Relaxed crystal structures

Bi2Ti2O7 (Fd-3m), relaxed in r2SCAN+U:
{"group": "Fd-3m", "origin": 2, "cell": {"a": 10.331}, "sites": [["Bi", "16d", 0.5, 0.5, 0.5], ["Ti", "16c", 0, 0, 0], ["O", "48f", 0.3238, 0.125, 0.125], ["O", "8b", 0.375, 0.375, 0.375]]}
